Relaxed structures from a DFT study of the reaction GeH2* → GeH* + H* (decomposition of an adsorbed fragment; the group's H moves to a surface Ge atom that is two bonds from its site) bridging the two atoms of one dimer (Ge and Ge) on otherwise clean Si(001)-2×1, with its top layer of Ge

They can include metastable forms and reference structures, such as a clean host or a free molecule. Learned potentials proposed many of the starting structures, and made any amorphous part.

A slab (Ge17H34Si96), relaxed in r2SCAN+rVV10 with the first 64 atoms held:
147
Lattice="15.3748 0 0 0 15.3748 0 0 0 25" pbc="T T F"
H 1.922 0.789 6
H 5.766 0.789 6
H 9.609 0.789 6
H 13.453 0.789 6
H 1.922 3.055 6
H 5.766 3.055 6
H 9.609 3.055 6
H 13.453 3.055 6
H 1.922 4.633 6
H 5.766 4.633 6
H 9.609 4.633 6
H 13.453 4.633 6
H 1.922 6.899 6
H 5.766 6.899 6
H 9.609 6.899 6
H 13.453 6.899 6
H 1.922 8.476 6
H 5.766 8.476 6
H 9.609 8.476 6
H 13.453 8.476 6
H 1.922 10.742 6
H 5.766 10.742 6
H 9.609 10.742 6
H 13.453 10.742 6
H 1.922 12.32 6
H 5.766 12.32 6
H 9.609 12.32 6
H 13.453 12.32 6
H 1.922 14.586 6
H 5.766 14.586 6
H 9.609 14.586 6
H 13.453 14.586 6
Si 1.922 1.922 6.968
Si 5.766 1.922 6.968
Si 9.609 1.922 6.968
Si 13.453 1.922 6.968
Si 1.922 5.766 6.968
Si 5.766 5.766 6.968
Si 9.609 5.766 6.968
Si 13.453 5.766 6.968
Si 1.922 9.609 6.968
Si 5.766 9.609 6.968
Si 9.609 9.609 6.968
Si 13.453 9.609 6.968
Si 1.922 13.453 6.968
Si 5.766 13.453 6.968
Si 9.609 13.453 6.968
Si 13.453 13.453 6.968
Si 0 1.922 8.327
Si 3.844 1.922 8.327
Si 7.687 1.922 8.327
Si 11.531 1.922 8.327
Si 0 5.766 8.327
Si 3.844 5.766 8.327
Si 7.687 5.766 8.327
Si 11.531 5.766 8.327
Si 0 9.609 8.327
Si 3.844 9.609 8.327
Si 7.687 9.609 8.327
Si 11.531 9.609 8.327
Si 0 13.453 8.327
Si 3.844 13.453 8.327
Si 7.687 13.453 8.327
Si 11.531 13.453 8.327
Si 3.861 0 9.686
Si 7.64 0 9.687
Si 11.546 0 9.684
Si 15.327 0 9.683
Si 3.89 3.843 9.682
Si 7.669 3.84 9.674
Si 11.582 3.841 9.68
Si 15.359 3.844 9.684
Si 3.86 7.687 9.688
Si 7.65 7.687 9.691
Si 11.545 7.687 9.688
Si 15.319 7.687 9.69
Si 3.89 11.532 9.682
Si 7.669 11.535 9.674
Si 11.582 11.533 9.68
Si 15.359 11.531 9.684
Si 9.624 3.838 10.943
Si 9.625 11.537 10.944
Si 1.902 0.001 10.963
Si 9.59 0 10.97
Si 1.942 3.846 10.964
Si 1.898 7.688 10.966
Si 9.596 7.687 10.985
Si 1.943 11.532 10.964
Si 5.747 0 11.125
Si 13.431 -0.001 11.116
Si 5.788 3.837 11.11
Si 13.475 3.846 11.12
Si 5.752 7.687 11.121
Si 13.424 7.687 11.134
Si 5.788 11.538 11.11
Si 13.475 11.528 11.12
Si 1.925 1.923 12.299
Si 9.62 1.929 12.294
Si 9.642 5.74 12.288
Si 1.918 5.766 12.304
Si 1.919 9.611 12.302
Si 9.642 9.634 12.287
Si 9.619 13.446 12.297
Si 1.926 13.454 12.3
Si 5.771 1.925 12.52
Si 13.459 1.921 12.51
Si 5.754 5.755 12.507
Si 13.437 5.757 12.529
Si 5.753 9.619 12.507
Si 13.437 9.617 12.53
Si 5.772 13.449 12.52
Si 13.458 13.453 12.51
Si 7.774 9.604 13.749
Si 0.077 1.792 13.792
Si 7.775 1.791 13.791
Si 3.772 2.052 13.793
Si 11.467 2.051 13.79
Si 3.767 5.633 13.797
Si 11.43 5.626 13.798
Si 7.773 5.773 13.751
Si 0.066 5.892 13.795
Si 0.067 9.478 13.795
Si 3.766 9.74 13.796
Si 11.429 9.748 13.798
Si 3.774 13.322 13.795
Si 11.468 13.322 13.792
Si 0.077 13.579 13.791
Si 7.774 13.584 13.794
Ge 2.912 -0.001 14.601
Ge 10.601 -0.001 14.59
Ge 0.932 3.844 14.606
Ge 2.909 7.686 14.606
Ge 0.933 11.527 14.604
Ge 8.695 3.791 14.657
Ge 8.694 11.585 14.66
Ge 10.957 7.687 14.881
Ge 8.283 7.689 15.033
Ge 8.223 0.001 15.399
Ge 3.316 3.841 15.411
Ge 11.082 3.833 15.432
Ge 0.524 7.685 15.408
Ge 3.317 11.532 15.411
Ge 11.081 11.54 15.432
Ge 0.529 15.373 15.405
Ge 9.771 7.686 16.958
H 9.659 6.412 17.788
H 9.66 8.956 17.793

A slab (Ge17H36Si96), relaxed in r2SCAN+rVV10 with the first 64 atoms held:
149
Lattice="15.3748 0 0 0 15.3748 0 0 0 25" pbc="T T F"
H 1.922 0.789 6
H 5.766 0.789 6
H 9.609 0.789 6
H 13.453 0.789 6
H 1.922 3.055 6
H 5.766 3.055 6
H 9.609 3.055 6
H 13.453 3.055 6
H 1.922 4.633 6
H 5.766 4.633 6
H 9.609 4.633 6
H 13.453 4.633 6
H 1.922 6.899 6
H 5.766 6.899 6
H 9.609 6.899 6
H 13.453 6.899 6
H 1.922 8.476 6
H 5.766 8.476 6
H 9.609 8.476 6
H 13.453 8.476 6
H 1.922 10.742 6
H 5.766 10.742 6
H 9.609 10.742 6
H 13.453 10.742 6
H 1.922 12.32 6
H 5.766 12.32 6
H 9.609 12.32 6
H 13.453 12.32 6
H 1.922 14.586 6
H 5.766 14.586 6
H 9.609 14.586 6
H 13.453 14.586 6
Si 1.922 1.922 6.968
Si 5.766 1.922 6.968
Si 9.609 1.922 6.968
Si 13.453 1.922 6.968
Si 1.922 5.766 6.968
Si 5.766 5.766 6.968
Si 9.609 5.766 6.968
Si 13.453 5.766 6.968
Si 1.922 9.609 6.968
Si 5.766 9.609 6.968
Si 9.609 9.609 6.968
Si 13.453 9.609 6.968
Si 1.922 13.453 6.968
Si 5.766 13.453 6.968
Si 9.609 13.453 6.968
Si 13.453 13.453 6.968
Si 0 1.922 8.327
Si 3.844 1.922 8.327
Si 7.687 1.922 8.327
Si 11.531 1.922 8.327
Si 0 5.766 8.327
Si 3.844 5.766 8.327
Si 7.687 5.766 8.327
Si 11.531 5.766 8.327
Si 0 9.609 8.327
Si 3.844 9.609 8.327
Si 7.687 9.609 8.327
Si 11.531 9.609 8.327
Si 0 13.453 8.327
Si 3.844 13.453 8.327
Si 7.687 13.453 8.327
Si 11.531 13.453 8.327
Si 3.864 0 9.687
Si 7.642 -0.002 9.687
Si 15.33 -0.001 9.682
Si 3.891 3.842 9.683
Si 7.664 3.841 9.673
Si 11.577 3.842 9.679
Si 15.359 3.844 9.686
Si 3.863 7.687 9.69
Si 7.652 7.688 9.692
Si 11.545 7.689 9.686
Si 15.323 7.688 9.688
Si 3.889 11.532 9.681
Si 7.67 11.536 9.676
Si 11.58 11.533 9.682
Si 15.357 11.531 9.686
Si 11.546 15.372 9.681
Si 9.62 3.842 10.942
Si 1.904 0 10.963
Si 9.594 0 10.966
Si 1.943 3.844 10.966
Si 1.9 7.687 10.966
Si 9.599 7.689 10.985
Si 1.941 11.53 10.965
Si 9.624 11.537 10.951
Si 5.749 0.003 11.128
Si 5.786 3.836 11.116
Si 13.469 3.845 11.116
Si 5.755 7.683 11.125
Si 13.426 7.693 11.127
Si 5.786 11.538 11.108
Si 13.472 11.529 11.124
Si 13.433 15.368 11.111
Si 1.925 1.921 12.301
Si 9.576 1.926 12.274
Si 9.61 5.748 12.281
Si 1.922 5.766 12.304
Si 1.918 9.609 12.303
Si 9.638 9.632 12.293
Si 1.924 13.452 12.299
Si 9.613 13.45 12.303
Si 5.782 1.922 12.529
Si 13.468 1.915 12.5
Si 5.767 5.755 12.516
Si 13.453 5.761 12.517
Si 5.751 9.62 12.504
Si 13.435 9.616 12.534
Si 5.768 13.449 12.518
Si 13.454 13.454 12.517
Si 11.446 1.943 13.732
Si 0.078 1.788 13.796
Si 7.793 1.831 13.793
Si 3.777 2.054 13.791
Si 3.773 5.635 13.794
Si 7.792 5.728 13.753
Si 11.428 5.728 13.756
Si 0.072 5.895 13.797
Si 0.066 9.477 13.796
Si 7.765 9.609 13.754
Si 3.766 9.742 13.796
Si 11.426 9.747 13.802
Si 3.771 13.324 13.793
Si 11.463 13.311 13.805
Si 0.076 13.579 13.793
Si 7.765 13.582 13.8
Ge 2.916 0.003 14.601
Ge 0.934 3.843 14.603
Ge 2.914 7.686 14.606
Ge 0.933 11.526 14.604
Ge 10.527 15.322 14.616
Ge 8.691 11.585 14.661
Ge 10.933 7.719 14.926
Ge 8.329 3.797 15.032
Ge 8.283 7.676 15.001
Ge 10.817 3.824 15.054
Ge 8.156 0.015 15.398
Ge 3.315 3.842 15.406
Ge 0.528 7.687 15.411
Ge 3.315 11.534 15.409
Ge 11.077 11.531 15.437
Ge 0.534 15.37 15.408
H 7.79 3.826 16.47
H 11.416 3.797 16.467
Ge 9.685 7.675 16.973
H 9.639 6.378 17.775
H 9.619 8.924 17.844

A slab (Ge17H34Si96), relaxed in r2SCAN+rVV10 with the first 64 atoms held:
147
Lattice="15.3748 0 0 0 15.3748 0 0 0 25" pbc="T T F"
H 1.922 0.789 6
H 5.766 0.789 6
H 9.609 0.789 6
H 13.453 0.789 6
H 1.922 3.055 6
H 5.766 3.055 6
H 9.609 3.055 6
H 13.453 3.055 6
H 1.922 4.633 6
H 5.766 4.633 6
H 9.609 4.633 6
H 13.453 4.633 6
H 1.922 6.899 6
H 5.766 6.899 6
H 9.609 6.899 6
H 13.453 6.899 6
H 1.922 8.476 6
H 5.766 8.476 6
H 9.609 8.476 6
H 13.453 8.476 6
H 1.922 10.742 6
H 5.766 10.742 6
H 9.609 10.742 6
H 13.453 10.742 6
H 1.922 12.32 6
H 5.766 12.32 6
H 9.609 12.32 6
H 13.453 12.32 6
H 1.922 14.586 6
H 5.766 14.586 6
H 9.609 14.586 6
H 13.453 14.586 6
Si 1.922 1.922 6.968
Si 5.766 1.922 6.968
Si 9.609 1.922 6.968
Si 13.453 1.922 6.968
Si 1.922 5.766 6.968
Si 5.766 5.766 6.968
Si 9.609 5.766 6.968
Si 13.453 5.766 6.968
Si 1.922 9.609 6.968
Si 5.766 9.609 6.968
Si 9.609 9.609 6.968
Si 13.453 9.609 6.968
Si 1.922 13.453 6.968
Si 5.766 13.453 6.968
Si 9.609 13.453 6.968
Si 13.453 13.453 6.968
Si 0 1.922 8.327
Si 3.844 1.922 8.327
Si 7.687 1.922 8.327
Si 11.531 1.922 8.327
Si 0 5.766 8.327
Si 3.844 5.766 8.327
Si 7.687 5.766 8.327
Si 11.531 5.766 8.327
Si 0 9.609 8.327
Si 3.844 9.609 8.327
Si 7.687 9.609 8.327
Si 11.531 9.609 8.327
Si 0 13.453 8.327
Si 3.844 13.453 8.327
Si 7.687 13.453 8.327
Si 11.531 13.453 8.327
Si 3.861 0 9.685
Si 7.64 -0.001 9.686
Si 15.328 -0.001 9.681
Si 3.892 3.842 9.682
Si 7.672 3.844 9.683
Si 11.572 3.844 9.686
Si 15.361 3.843 9.682
Si 3.86 7.688 9.684
Si 7.651 7.687 9.69
Si 11.546 7.688 9.684
Si 15.327 7.689 9.683
Si 3.888 11.533 9.679
Si 7.675 11.531 9.683
Si 11.575 11.53 9.689
Si 15.359 11.533 9.683
Si 11.544 15.373 9.682
Si 1.901 0 10.963
Si 1.944 3.843 10.963
Si 9.624 3.843 10.972
Si 1.901 7.688 10.963
Si 9.6 7.682 10.982
Si 1.942 11.532 10.962
Si 9.625 11.523 10.977
Si 9.591 15.373 10.967
Si 5.745 0.002 11.123
Si 5.785 3.833 11.114
Si 13.473 3.844 11.111
Si 5.749 7.686 11.114
Si 13.432 7.699 11.116
Si 5.783 11.542 11.105
Si 13.476 11.537 11.117
Si 13.432 15.371 11.11
Si 1.923 1.921 12.3
Si 9.569 1.92 12.294
Si 1.923 5.766 12.298
Si 9.604 5.763 12.316
Si 1.92 9.61 12.298
Si 9.638 9.594 12.322
Si 1.922 13.453 12.299
Si 9.609 13.45 12.309
Si 5.777 1.918 12.525
Si 13.468 1.919 12.5
Si 5.754 5.761 12.5
Si 13.467 5.765 12.497
Si 5.743 9.622 12.489
Si 13.448 9.623 12.515
Si 5.766 13.452 12.516
Si 13.453 13.458 12.515
Si 11.457 1.96 13.746
Si 0.076 1.79 13.794
Si 7.776 1.824 13.798
Si 3.774 2.053 13.789
Si 3.769 5.636 13.79
Si 7.753 5.754 13.762
Si 11.471 5.762 13.761
Si 0.075 5.896 13.788
Si 0.07 9.482 13.787
Si 7.737 9.589 13.756
Si 3.765 9.745 13.793
Si 11.462 9.731 13.803
Si 3.77 13.326 13.792
Si 11.462 13.318 13.801
Si 0.074 13.582 13.792
Si 7.758 13.587 13.804
Ge 2.911 0.004 14.602
Ge 0.933 3.844 14.601
Ge 2.911 7.689 14.6
Ge 0.934 11.531 14.601
Ge 8.676 11.576 14.64
Ge 10.541 15.335 14.619
Ge 8.288 3.807 15.015
Ge 10.795 3.856 15.035
Ge 11.008 7.724 14.993
Ge 8.249 7.674 15.07
Ge 8.165 0.015 15.405
Ge 3.316 3.844 15.404
Ge 0.525 7.69 15.402
Ge 3.317 11.536 15.408
Ge 11.053 11.527 15.419
Ge 0.528 15.372 15.408
H 7.771 3.837 16.46
Ge 9.671 7.648 17.079
H 9.636 9.233 17.104

A slab (Ge17H34Si96), relaxed in r2SCAN+rVV10 with the first 64 atoms held:
147
Lattice="15.3748 0 0 0 15.3748 0 0 0 25" pbc="T T F"
H 1.922 0.789 6
H 5.766 0.789 6
H 9.609 0.789 6
H 13.453 0.789 6
H 1.922 3.055 6
H 5.766 3.055 6
H 9.609 3.055 6
H 13.453 3.055 6
H 1.922 4.633 6
H 5.766 4.633 6
H 9.609 4.633 6
H 13.453 4.633 6
H 1.922 6.899 6
H 5.766 6.899 6
H 9.609 6.899 6
H 13.453 6.899 6
H 1.922 8.476 6
H 5.766 8.476 6
H 9.609 8.476 6
H 13.453 8.476 6
H 1.922 10.742 6
H 5.766 10.742 6
H 9.609 10.742 6
H 13.453 10.742 6
H 1.922 12.32 6
H 5.766 12.32 6
H 9.609 12.32 6
H 13.453 12.32 6
H 1.922 14.586 6
H 5.766 14.586 6
H 9.609 14.586 6
H 13.453 14.586 6
Si 1.922 1.922 6.968
Si 5.766 1.922 6.968
Si 9.609 1.922 6.968
Si 13.453 1.922 6.968
Si 1.922 5.766 6.968
Si 5.766 5.766 6.968
Si 9.609 5.766 6.968
Si 13.453 5.766 6.968
Si 1.922 9.609 6.968
Si 5.766 9.609 6.968
Si 9.609 9.609 6.968
Si 13.453 9.609 6.968
Si 1.922 13.453 6.968
Si 5.766 13.453 6.968
Si 9.609 13.453 6.968
Si 13.453 13.453 6.968
Si 0 1.922 8.327
Si 3.844 1.922 8.327
Si 7.687 1.922 8.327
Si 11.531 1.922 8.327
Si 0 5.766 8.327
Si 3.844 5.766 8.327
Si 7.687 5.766 8.327
Si 11.531 5.766 8.327
Si 0 9.609 8.327
Si 3.844 9.609 8.327
Si 7.687 9.609 8.327
Si 11.531 9.609 8.327
Si 0 13.453 8.327
Si 3.844 13.453 8.327
Si 7.687 13.453 8.327
Si 11.531 13.453 8.327
Si 3.861 0.001 9.688
Si 7.639 0 9.687
Si 15.323 0.002 9.684
Si 3.892 3.84 9.679
Si 7.678 3.845 9.691
Si 11.576 3.846 9.69
Si 15.364 3.841 9.68
Si 3.858 7.687 9.68
Si 7.647 7.688 9.686
Si 11.548 7.689 9.681
Si 15.326 7.689 9.681
Si 3.884 11.536 9.674
Si 7.675 11.525 9.688
Si 11.572 11.526 9.693
Si 15.363 11.535 9.676
Si 11.542 15.373 9.685
Si 1.898 0.003 10.963
Si 9.589 0.002 10.969
Si 1.946 3.841 10.962
Si 9.632 3.828 10.99
Si 1.901 7.687 10.961
Si 9.599 7.669 10.972
Si 1.941 11.536 10.96
Si 9.624 11.517 10.995
Si 5.745 0.01 11.126
Si 13.427 0.01 11.117
Si 5.782 3.826 11.109
Si 13.481 3.835 11.108
Si 5.746 7.682 11.108
Si 13.432 7.692 11.113
Si 5.776 11.553 11.098
Si 13.482 11.551 11.105
Si 1.921 1.923 12.304
Si 9.586 1.907 12.32
Si 1.92 5.765 12.296
Si 9.611 5.773 12.322
Si 1.919 9.612 12.29
Si 9.633 9.56 12.337
Si 1.92 13.456 12.299
Si 9.607 13.451 12.31
Si 5.788 1.922 12.536
Si 13.438 1.926 12.521
Si 5.746 5.753 12.488
Si 13.46 5.757 12.488
Si 5.719 9.628 12.466
Si 13.474 9.634 12.486
Si 5.763 13.458 12.515
Si 13.453 13.466 12.51
Si 7.739 5.682 13.746
Si 7.698 9.617 13.742
Si 0.065 1.795 13.789
Si 7.788 1.856 13.811
Si 3.777 2.056 13.79
Si 11.445 2.074 13.805
Si 3.768 5.63 13.789
Si 11.478 5.628 13.768
Si 0.068 5.891 13.78
Si 0.076 9.488 13.781
Si 3.757 9.749 13.789
Si 11.505 9.769 13.783
Si 3.767 13.332 13.79
Si 11.459 13.365 13.788
Si 0.07 13.59 13.791
Si 7.751 13.615 13.805
Ge 2.908 0.011 14.601
Ge 10.571 0.032 14.605
Ge 0.929 3.843 14.601
Ge 2.911 7.686 14.59
Ge 0.933 11.54 14.598
Ge 8.67 11.601 14.622
Ge 11.064 7.687 14.819
Ge 8.402 3.803 15.045
Ge 8.218 7.654 14.964
Ge 0.524 0.006 15.404
Ge 8.193 0.033 15.398
Ge 3.313 3.843 15.407
Ge 10.94 3.871 15.368
Ge 0.523 7.688 15.39
Ge 3.316 11.54 15.407
Ge 11.046 11.559 15.391
H 7.717 3.86 16.423
Ge 9.704 7.773 16.865
H 9.635 9.351 16.89

A slab (Ge17H34Si96), relaxed in r2SCAN+rVV10 with the first 64 atoms held:
147
Lattice="15.3748 0 0 0 15.3748 0 0 0 25" pbc="T T F"
H 1.922 0.789 6
H 5.766 0.789 6
H 9.609 0.789 6
H 13.453 0.789 6
H 1.922 3.055 6
H 5.766 3.055 6
H 9.609 3.055 6
H 13.453 3.055 6
H 1.922 4.633 6
H 5.766 4.633 6
H 9.609 4.633 6
H 13.453 4.633 6
H 1.922 6.899 6
H 5.766 6.899 6
H 9.609 6.899 6
H 13.453 6.899 6
H 1.922 8.476 6
H 5.766 8.476 6
H 9.609 8.476 6
H 13.453 8.476 6
H 1.922 10.742 6
H 5.766 10.742 6
H 9.609 10.742 6
H 13.453 10.742 6
H 1.922 12.32 6
H 5.766 12.32 6
H 9.609 12.32 6
H 13.453 12.32 6
H 1.922 14.586 6
H 5.766 14.586 6
H 9.609 14.586 6
H 13.453 14.586 6
Si 1.922 1.922 6.968
Si 5.766 1.922 6.968
Si 9.609 1.922 6.968
Si 13.453 1.922 6.968
Si 1.922 5.766 6.968
Si 5.766 5.766 6.968
Si 9.609 5.766 6.968
Si 13.453 5.766 6.968
Si 1.922 9.609 6.968
Si 5.766 9.609 6.968
Si 9.609 9.609 6.968
Si 13.453 9.609 6.968
Si 1.922 13.453 6.968
Si 5.766 13.453 6.968
Si 9.609 13.453 6.968
Si 13.453 13.453 6.968
Si 0 1.922 8.327
Si 3.844 1.922 8.327
Si 7.687 1.922 8.327
Si 11.531 1.922 8.327
Si 0 5.766 8.327
Si 3.844 5.766 8.327
Si 7.687 5.766 8.327
Si 11.531 5.766 8.327
Si 0 9.609 8.327
Si 3.844 9.609 8.327
Si 7.687 9.609 8.327
Si 11.531 9.609 8.327
Si 0 13.453 8.327
Si 3.844 13.453 8.327
Si 7.687 13.453 8.327
Si 11.531 13.453 8.327
Si 3.863 -0.001 9.684
Si 7.642 -0.001 9.686
Si 11.551 0 9.679
Si 3.889 3.843 9.681
Si 7.666 3.842 9.675
Si 11.573 3.845 9.682
Si 15.358 3.844 9.683
Si 3.855 7.689 9.685
Si 7.649 7.686 9.695
Si 11.538 7.685 9.693
Si 15.321 7.69 9.684
Si 3.892 11.532 9.683
Si 7.675 11.534 9.681
Si 11.582 11.531 9.684
Si 15.357 11.53 9.688
Si 15.335 15.372 9.677
Si 1.906 -0.001 10.963
Si 1.941 3.845 10.963
Si 9.616 3.857 10.953
Si 1.896 7.69 10.964
Si 9.589 7.685 11.001
Si 1.943 11.53 10.964
Si 9.631 11.519 10.959
Si 9.595 15.365 10.963
Si 5.785 3.842 11.111
Si 13.47 3.85 11.115
Si 5.744 7.698 11.115
Si 13.428 7.698 11.122
Si 5.789 11.538 11.111
Si 13.473 11.522 11.126
Si 5.747 15.371 11.122
Si 13.442 15.361 11.102
Si 1.93 1.921 12.297
Si 9.606 1.932 12.269
Si 9.622 5.743 12.333
Si 1.916 5.767 12.298
Si 1.914 9.61 12.306
Si 9.638 9.615 12.321
Si 9.622 13.445 12.304
Si 1.927 13.453 12.299
Si 5.765 1.922 12.511
Si 13.492 1.909 12.482
Si 5.741 5.77 12.496
Si 13.457 5.771 12.51
Si 5.756 9.623 12.51
Si 13.421 9.611 12.54
Si 5.773 13.45 12.52
Si 13.46 13.451 12.511
Si 11.485 1.926 13.719
Si 0.087 1.786 13.793
Si 7.773 1.8 13.769
Si 3.774 2.055 13.793
Si 3.76 5.644 13.789
Si 11.466 5.806 13.79
Si 0.07 5.898 13.794
Si 7.725 5.874 13.778
Si 0.059 9.476 13.793
Si 7.761 9.577 13.773
Si 3.767 9.746 13.796
Si 11.424 9.683 13.835
Si 3.775 13.324 13.794
Si 11.478 13.282 13.806
Si 0.08 13.577 13.789
Si 7.775 13.571 13.796
Ge 2.915 0.002 14.601
Ge 0.933 3.846 14.598
Ge 2.904 7.697 14.606
Ge 0.929 11.523 14.603
Ge 10.568 15.304 14.61
Ge 8.459 3.854 14.714
Ge 8.688 11.558 14.653
Ge 10.922 3.843 15.01
Ge 10.985 7.718 15.118
Ge 8.2 7.714 15.183
Ge 8.19 0.007 15.396
Ge 3.317 3.849 15.404
Ge 0.519 7.689 15.411
Ge 3.311 11.536 15.41
Ge 11.067 11.503 15.439
Ge 0.532 15.367 15.407
H 11.327 3.773 16.484
Ge 9.68 7.459 17.189
H 9.67 9.039 17.342

A slab (Ge17H36Si96), relaxed in r2SCAN+rVV10 with the first 64 atoms held:
149
Lattice="15.3748 0 0 0 15.3748 0 0 0 25" pbc="T T F"
H 1.922 0.789 6
H 5.766 0.789 6
H 9.609 0.789 6
H 13.453 0.789 6
H 1.922 3.055 6
H 5.766 3.055 6
H 9.609 3.055 6
H 13.453 3.055 6
H 1.922 4.633 6
H 5.766 4.633 6
H 9.609 4.633 6
H 13.453 4.633 6
H 1.922 6.899 6
H 5.766 6.899 6
H 9.609 6.899 6
H 13.453 6.899 6
H 1.922 8.476 6
H 5.766 8.476 6
H 9.609 8.476 6
H 13.453 8.476 6
H 1.922 10.742 6
H 5.766 10.742 6
H 9.609 10.742 6
H 13.453 10.742 6
H 1.922 12.32 6
H 5.766 12.32 6
H 9.609 12.32 6
H 13.453 12.32 6
H 1.922 14.586 6
H 5.766 14.586 6
H 9.609 14.586 6
H 13.453 14.586 6
Si 1.922 1.922 6.968
Si 5.766 1.922 6.968
Si 9.609 1.922 6.968
Si 13.453 1.922 6.968
Si 1.922 5.766 6.968
Si 5.766 5.766 6.968
Si 9.609 5.766 6.968
Si 13.453 5.766 6.968
Si 1.922 9.609 6.968
Si 5.766 9.609 6.968
Si 9.609 9.609 6.968
Si 13.453 9.609 6.968
Si 1.922 13.453 6.968
Si 5.766 13.453 6.968
Si 9.609 13.453 6.968
Si 13.453 13.453 6.968
Si 0 1.922 8.327
Si 3.844 1.922 8.327
Si 7.687 1.922 8.327
Si 11.531 1.922 8.327
Si 0 5.766 8.327
Si 3.844 5.766 8.327
Si 7.687 5.766 8.327
Si 11.531 5.766 8.327
Si 0 9.609 8.327
Si 3.844 9.609 8.327
Si 7.687 9.609 8.327
Si 11.531 9.609 8.327
Si 0 13.453 8.327
Si 3.844 13.453 8.327
Si 7.687 13.453 8.327
Si 11.531 13.453 8.327
Si 3.864 0 9.687
Si 7.642 -0.001 9.686
Si 15.33 -0.001 9.682
Si 3.891 3.842 9.683
Si 7.664 3.841 9.673
Si 11.577 3.842 9.679
Si 15.359 3.844 9.686
Si 3.863 7.687 9.69
Si 7.652 7.688 9.692
Si 11.545 7.689 9.686
Si 15.323 7.688 9.688
Si 3.888 11.532 9.681
Si 7.67 11.536 9.676
Si 11.58 11.533 9.683
Si 15.356 11.531 9.686
Si 11.546 15.372 9.681
Si 9.62 3.842 10.941
Si 1.904 0 10.964
Si 9.594 0 10.966
Si 1.943 3.844 10.966
Si 1.9 7.687 10.966
Si 9.599 7.689 10.985
Si 1.941 11.529 10.964
Si 9.624 11.537 10.951
Si 5.749 0.003 11.127
Si 5.786 3.836 11.116
Si 13.469 3.845 11.116
Si 5.755 7.683 11.125
Si 13.426 7.693 11.127
Si 5.786 11.537 11.108
Si 13.472 11.529 11.125
Si 13.433 15.368 11.111
Si 1.925 1.921 12.301
Si 9.576 1.926 12.274
Si 9.61 5.748 12.281
Si 1.922 5.766 12.304
Si 1.918 9.609 12.304
Si 9.638 9.632 12.293
Si 1.923 13.452 12.299
Si 9.612 13.45 12.302
Si 5.783 1.922 12.528
Si 13.468 1.915 12.501
Si 5.767 5.755 12.516
Si 13.453 5.761 12.517
Si 5.751 9.62 12.504
Si 13.435 9.616 12.534
Si 5.768 13.448 12.516
Si 13.454 13.455 12.518
Si 11.446 1.943 13.732
Si 0.079 1.788 13.796
Si 7.792 1.831 13.793
Si 3.778 2.055 13.79
Si 3.773 5.635 13.794
Si 7.792 5.729 13.753
Si 11.428 5.728 13.756
Si 0.072 5.895 13.797
Si 0.066 9.477 13.797
Si 7.766 9.608 13.754
Si 3.766 9.742 13.796
Si 11.426 9.747 13.802
Si 3.772 13.323 13.792
Si 11.462 13.312 13.805
Si 0.077 13.579 13.793
Si 7.764 13.581 13.799
Ge 2.919 0.003 14.599
Ge 0.934 3.843 14.603
Ge 2.914 7.687 14.606
Ge 0.934 11.526 14.604
Ge 10.523 15.322 14.616
Ge 8.69 11.585 14.661
Ge 10.932 7.719 14.926
Ge 8.329 3.797 15.032
Ge 8.279 7.676 15.004
Ge 10.817 3.825 15.054
Ge 8.153 0.015 15.398
Ge 3.316 3.842 15.406
Ge 0.528 7.687 15.412
Ge 3.316 11.534 15.409
Ge 11.076 11.531 15.436
Ge 0.539 15.37 15.408
H 7.791 3.826 16.47
H 11.415 3.798 16.467
Ge 9.687 7.673 16.973
H 9.639 6.376 17.773
H 9.619 8.922 17.844
